Relaxed structures: P-6m2 GaSe(0001) on Fm-3m Li2O(111)

3 cells of GaSe(0001) on 4 of Li2O(111), with [1-100] along [10-1]; the film is strained by −0.9% and −0.9% in the plane and +0.7% along its normal. The learned potential PET-MAD placed the film on the substrate, for up to three pairs of terminations. DFT then relaxed up to 6 Å on each side of the interface, with the rest of the substrate held and the rest of the film rigid, and the same atoms of each slab alone.

The interface (24 Ga, 56 Li, 28 O and 24 Se atoms), relaxed in r2SCAN+rVV10:
132
Lattice="6.4555 0 0 -3.2277 5.5906 0 0 0 64" pbc="T T F"
Li 0.002 1.861 7.59
Li 3.23 1.861 7.59
Li -1.612 4.657 7.59
Li 1.616 4.657 7.59
O -1.611 2.794 8.217
O 1.616 2.794 8.217
O -3.225 5.589 8.217
O 0.003 5.589 8.217
Li 1.618 0.932 8.876
Li 4.846 0.932 8.876
Li 0.004 3.727 8.876
Li 3.232 3.727 8.876
Li 1.614 2.793 10.188
Li 4.842 2.793 10.188
Li 0 5.588 10.188
Li 3.228 5.588 10.188
O 1.619 0.931 10.845
O 4.846 0.931 10.845
O 0.005 3.726 10.845
O 3.232 3.726 10.845
Li 0.001 1.862 11.491
Li 3.229 1.862 11.491
Li -1.613 4.657 11.491
Li 1.615 4.657 11.491
Li 1.614 0.932 12.797
Li 4.842 0.932 12.797
Li 0 3.727 12.797
Li 3.228 3.727 12.797
O 0 1.864 13.456
O 3.228 1.864 13.456
O -1.614 4.659 13.456
O 1.614 4.659 13.456
Li 0 0 14.114
Li 3.228 0 14.114
Li -1.614 2.795 14.114
Li 1.614 2.795 14.114
Li 0 1.864 15.432
Li 3.228 1.864 15.432
Li -1.614 4.659 15.432
Li 1.614 4.659 15.432
O 0 0 16.091
O 3.228 0 16.091
O -1.614 2.795 16.091
O 1.614 2.795 16.091
Li 1.614 0.932 16.75
Li 4.842 0.932 16.75
Li 0 3.727 16.75
Li 3.228 3.727 16.75
Li 0 0 18.068
Li 3.228 0 18.068
Li -1.614 2.795 18.068
Li 1.614 2.795 18.068
O 1.614 0.932 18.727
O 4.842 0.932 18.727
O 0 3.727 18.727
O 3.228 3.727 18.727
Li 0 1.864 19.385
Li 3.228 1.864 19.385
Li -1.614 4.659 19.385
Li 1.614 4.659 19.385
Li 1.614 0.932 20.699
Li 4.841 0.932 20.699
Li 0 3.727 20.699
Li 3.227 3.727 20.697
O 0 1.864 21.356
O 3.227 1.865 21.354
O -1.615 4.659 21.354
O 1.615 4.659 21.354
Li 0 0 22.012
Li 3.227 0 22.011
Li -1.615 2.796 22.012
Li 1.613 2.796 22.012
Li -0.001 1.864 23.335
Li 3.227 1.865 23.333
Li -1.616 4.659 23.334
Li 1.614 4.659 23.333
O 0 0.002 23.995
O 3.228 0.001 23.977
O -1.614 2.796 23.995
O 1.612 2.795 23.995
Li 1.612 0.933 24.623
Li 4.843 0.934 24.623
Li 0 3.725 24.622
Li 3.226 3.728 24.635
Se 3.138 0.006 27.432
Se -0.088 1.871 27.416
Se 3.139 3.733 27.451
Ga 5.291 0.016 28.608
Ga 2.056 1.865 28.61
Ga -1.158 3.73 28.61
Ga 5.29 0.009 31.039
Ga 2.061 1.871 31.039
Ga -1.164 3.734 31.039
Se 3.138 0.008 32.209
Se -0.09 1.871 32.209
Se 3.138 3.735 32.209
Se 5.293 0.006 35.503
Se 2.065 1.87 35.503
Se -1.163 3.733 35.503
Ga 0.989 0.007 36.674
Ga 4.217 1.87 36.674
Ga 0.989 3.734 36.674
Ga 0.988 0.007 39.107
Ga 4.216 1.87 39.107
Ga 0.988 3.734 39.107
Se 5.292 0.007 40.279
Se 2.064 1.871 40.279
Se -1.164 3.734 40.279
Se 3.139 0.009 43.566
Se -0.089 1.873 43.566
Se 3.139 3.736 43.566
Ga 5.291 0.009 44.736
Ga 2.063 1.873 44.736
Ga -1.165 3.736 44.736
Ga 5.29 0.007 47.169
Ga 2.062 1.871 47.169
Ga -1.165 3.734 47.169
Se 3.138 0.008 48.343
Se -0.09 1.871 48.343
Se 3.138 3.735 48.343
Se 5.293 0.006 51.637
Se 2.065 1.87 51.637
Se -1.163 3.733 51.637
Ga 0.99 0.006 52.807
Ga 4.218 1.87 52.807
Ga 0.99 3.733 52.807
Ga 0.989 0.002 55.246
Ga 4.217 1.866 55.246
Ga 0.989 3.729 55.246
Se 5.294 0.003 56.421
Se 2.066 1.867 56.421
Se -1.162 3.73 56.421

The strained slab of P-6m2 GaSe(0001) alone (24 Ga and 24 Se atoms), relaxed in r2SCAN+rVV10:
48
Lattice="6.4555 0 0 -3.2277 5.5906 0 0 0 43.2" pbc="T T F"
Se 3.138 0.009 7.102
Se -0.089 1.873 7.102
Se 3.138 3.736 7.102
Ga 5.288 0.008 8.277
Ga 2.061 1.872 8.277
Ga -1.167 3.735 8.277
Ga 5.29 0.01 10.715
Ga 2.062 1.874 10.715
Ga -1.166 3.737 10.715
Se 3.137 0.011 11.886
Se -0.091 1.875 11.886
Se 3.137 3.738 11.886
Se 5.292 0.01 15.18
Se 2.064 1.873 15.18
Se -1.164 3.737 15.18
Ga 0.988 0.01 16.351
Ga 4.216 1.874 16.351
Ga 0.988 3.737 16.351
Ga 0.987 0.01 18.784
Ga 4.215 1.874 18.784
Ga 0.987 3.737 18.784
Se 5.291 0.011 19.957
Se 2.063 1.874 19.957
Se -1.165 3.738 19.957
Se 3.138 0.013 23.243
Se -0.09 1.876 23.243
Se 3.138 3.74 23.243
Ga 5.29 0.013 24.414
Ga 2.062 1.876 24.414
Ga -1.165 3.74 24.414
Ga 5.289 0.011 26.846
Ga 2.062 1.874 26.846
Ga -1.166 3.738 26.846
Se 3.137 0.011 28.02
Se -0.091 1.875 28.02
Se 3.137 3.738 28.02
Se 5.292 0.01 31.314
Se 2.064 1.873 31.314
Se -1.164 3.737 31.314
Ga 0.989 0.01 32.485
Ga 4.217 1.873 32.485
Ga 0.989 3.737 32.485
Ga 0.988 0.006 34.924
Ga 4.216 1.869 34.924
Ga 0.988 3.733 34.924
Se 5.293 0.007 36.098
Se 2.065 1.87 36.098
Se -1.163 3.734 36.098

The interface (24 Ga, 56 Li, 28 O and 24 Se atoms), relaxed in r2SCAN+rVV10:
132
Lattice="6.4555 0 0 -3.2277 5.5906 0 0 0 64" pbc="T T F"
Li 0.002 1.861 7.593
Li 3.23 1.861 7.593
Li -1.612 4.657 7.593
Li 1.616 4.657 7.593
O -1.611 2.794 8.221
O 1.616 2.794 8.221
O -3.225 5.589 8.221
O 0.003 5.589 8.221
Li 1.618 0.932 8.879
Li 4.846 0.932 8.879
Li 0.004 3.727 8.879
Li 3.232 3.727 8.879
Li 1.614 2.793 10.191
Li 4.842 2.793 10.191
Li 0 5.588 10.191
Li 3.228 5.588 10.191
O 1.619 0.931 10.848
O 4.846 0.931 10.848
O 0.005 3.726 10.848
O 3.232 3.726 10.848
Li 0.001 1.862 11.495
Li 3.229 1.862 11.495
Li -1.613 4.657 11.495
Li 1.615 4.657 11.495
Li 1.614 0.932 12.8
Li 4.842 0.932 12.8
Li 0 3.727 12.8
Li 3.228 3.727 12.8
O 0 1.864 13.459
O 3.228 1.864 13.459
O -1.614 4.659 13.459
O 1.614 4.659 13.459
Li 0 0 14.118
Li 3.228 0 14.118
Li -1.614 2.795 14.118
Li 1.614 2.795 14.118
Li 0 1.864 15.436
Li 3.228 1.864 15.436
Li -1.614 4.659 15.436
Li 1.614 4.659 15.436
O 0 0 16.095
O 3.228 0 16.095
O -1.614 2.795 16.095
O 1.614 2.795 16.095
Li 1.614 0.932 16.753
Li 4.842 0.932 16.753
Li 0 3.727 16.753
Li 3.228 3.727 16.753
Li 0 0 18.071
Li 3.228 0 18.071
Li -1.614 2.795 18.071
Li 1.614 2.795 18.071
O 1.614 0.932 18.73
O 4.842 0.932 18.73
O 0 3.727 18.73
O 3.228 3.727 18.73
Li 0 1.864 19.389
Li 3.228 1.864 19.389
Li -1.614 4.659 19.389
Li 1.614 4.659 19.389
Li 1.614 0.932 20.702
Li 4.841 0.932 20.702
Li 0 3.728 20.702
Li 3.228 3.727 20.701
O 0 1.864 21.36
O 3.227 1.865 21.357
O -1.615 4.658 21.357
O 1.615 4.659 21.357
Li 0 0 22.015
Li 3.227 0 22.015
Li -1.614 2.796 22.016
Li 1.613 2.796 22.016
Li -0.001 1.863 23.34
Li 3.228 1.865 23.336
Li -1.616 4.658 23.337
Li 1.616 4.659 23.337
O -0.001 0.001 23.999
O 3.227 0.001 23.981
O -1.613 2.795 23.999
O 1.612 2.795 23.999
Li 1.611 0.933 24.626
Li 4.842 0.934 24.627
Li 0 3.726 24.626
Li 3.227 3.726 24.64
Se -0.019 1.814 27.422
Se -0.018 5.54 27.437
Se 3.21 3.677 27.456
Ga 2.126 1.809 28.614
Ga -1.087 3.673 28.615
Ga 2.134 5.549 28.615
Ga 2.132 1.814 31.045
Ga -1.093 3.677 31.045
Ga 2.134 5.543 31.045
Se -0.018 1.815 32.214
Se 3.209 3.678 32.214
Se -0.018 5.542 32.214
Se 4.285 1.817 35.5
Se 1.057 3.68 35.5
Se -2.171 5.544 35.5
Ga -0.019 1.817 36.671
Ga 3.209 3.68 36.671
Ga -0.019 5.544 36.671
Ga -0.019 1.815 39.103
Ga 3.208 3.678 39.103
Ga -0.019 5.542 39.103
Se 4.284 1.815 40.277
Se 1.056 3.679 40.277
Se -2.172 5.542 40.277
Se -0.017 1.814 43.572
Se 3.211 3.677 43.572
Se -0.017 5.541 43.572
Ga 2.135 1.814 44.743
Ga -1.093 3.678 44.743
Ga 2.135 5.541 44.743
Ga 2.134 1.814 47.175
Ga -1.094 3.678 47.175
Ga 2.134 5.541 47.175
Se -0.018 1.815 48.348
Se 3.209 3.678 48.348
Se -0.018 5.542 48.348
Se 4.285 1.817 51.634
Se 1.057 3.68 51.634
Se -2.171 5.544 51.634
Ga -0.018 1.816 52.805
Ga 3.21 3.68 52.805
Ga -0.018 5.543 52.805
Ga -0.02 1.813 55.244
Ga 3.208 3.677 55.244
Ga -0.02 5.54 55.244
Se 4.285 1.814 56.419
Se 1.057 3.678 56.419
Se -2.171 5.541 56.419

The strained slab of P-6m2 GaSe(0001) alone (24 Ga and 24 Se atoms), relaxed in r2SCAN+rVV10:
48
Lattice="6.4555 0 0 -3.2277 5.5906 0 0 0 43.2" pbc="T T F"
Se -0.016 1.818 7.105
Se 3.213 3.682 7.105
Se -0.015 5.545 7.106
Ga 2.136 1.818 8.28
Ga -1.092 3.681 8.28
Ga 2.135 5.545 8.28
Ga 2.135 1.821 10.718
Ga -1.093 3.684 10.719
Ga 2.135 5.547 10.719
Se -0.018 1.821 11.89
Se 3.21 3.684 11.89
Se -0.018 5.548 11.89
Se 4.285 1.823 15.176
Se 1.057 3.686 15.176
Se -2.171 5.55 15.176
Ga -0.019 1.823 16.347
Ga 3.209 3.686 16.347
Ga -0.019 5.55 16.347
Ga -0.019 1.821 18.779
Ga 3.208 3.684 18.779
Ga -0.019 5.548 18.779
Se 4.284 1.821 19.953
Se 1.056 3.685 19.953
Se -2.171 5.548 19.953
Se -0.017 1.82 23.247
Se 3.211 3.683 23.247
Se -0.017 5.547 23.247
Ga 2.135 1.82 24.418
Ga -1.093 3.684 24.418
Ga 2.135 5.547 24.418
Ga 2.134 1.82 26.851
Ga -1.094 3.684 26.851
Ga 2.134 5.547 26.851
Se -0.018 1.821 28.024
Se 3.21 3.684 28.024
Se -0.018 5.548 28.024
Se 4.285 1.823 31.31
Se 1.057 3.686 31.31
Se -2.171 5.55 31.31
Ga -0.018 1.822 32.481
Ga 3.21 3.686 32.481
Ga -0.018 5.549 32.481
Ga -0.02 1.82 34.92
Ga 3.208 3.683 34.92
Ga -0.02 5.546 34.92
Se 4.285 1.82 36.095
Se 1.057 3.684 36.095
Se -2.17 5.547 36.095
